Relaxed crystal structures

TlCu5V3O13 (P-1), relaxed in r2SCAN+U:
{"group": "P-1", "cell": {"a": 6.104, "b": 8.247, "c": 10.756, "alpha": 97.59, "beta": 92.37, "gamma": 90.41}, "sites": [["Tl", "2i", 0.2484, 0.02, 0.4055], ["Cu", "2i", 0.0015, 0.6026, 0.7716], ["Cu", "2i", 0.2349, 0.1106, 0.1081], ["Cu", "2i", 0.2572, 0.309, 0.6478], ["Cu", "2i", 0.2661, 0.3558, 0.9409], ["Cu", "2i", 0.4951, 0.395, 0.2311], ["V", "2i", 0.2417, 0.6204, 0.4935], ["V", "2i", 0.2567, 0.6828, 0.1185], ["V", "2i", 0.2564, 0.9738, 0.7903], ["O", "2i", 0.0082, 0.7245, 0.466], ["O", "2i", 0.0189, 0.6268, 0.1855], ["O", "2i", 0.028, 0.8467, 0.781], ["O", "2i", 0.2386, 0.3439, 0.1198], ["O", "2i", 0.2423, 0.8824, 0.1126], ["O", "2i", 0.246, 0.5497, 0.6561], ["O", "2i", 0.2559, 0.4605, 0.3821], ["O", "2i", 0.2519, 0.0792, 0.666], ["O", "2i", 0.2686, 0.5913, 0.9661], ["O", "2i", 0.267, 0.1163, 0.9238], ["O", "2i", 0.4561, 0.7426, 0.4791], ["O", "2i", 0.4773, 0.8464, 0.781], ["O", "2i", 0.4932, 0.3652, 0.8002]]}

CuFeGaO4 (Imma), relaxed in r2SCAN+U:
{"group": "Imma", "cell": {"a": 6.04, "b": 6.083, "c": 7.961}, "sites": [["Ga", "4c", 0.25, 0.25, 0.25], ["Cu", "4e", 0, 0.25, 0.6323], ["Fe", "4a", 0, 0, 0], ["O", "8h", 0, 0.0331, 0.2522], ["O", "8i", 0.2218, 0.25, 1.0029]]}

Cu6CrO8 (Fm-3m), relaxed in r2SCAN+U:
{"group": "Fm-3m", "cell": {"a": 9.028}, "sites": [["Cu", "24d", 0, 0.25, 0.25], ["Cr", "4a", 0, 0, 0], ["O", "32f", 0.1351, 0.1351, 0.1351]]}

Cu6TiO8 (I422), relaxed in r2SCAN+U:
{"group": "I422", "cell": {"a": 6.409, "c": 9.08}, "sites": [["Cu", "4c", 0, 0.5, 0], ["Cu", "8j", 0.2616, 0.7616, 0.25], ["Ti", "2a", 0, 0, 0], ["O", "16k", 0.0144, 0.2721, 0.8642]]}
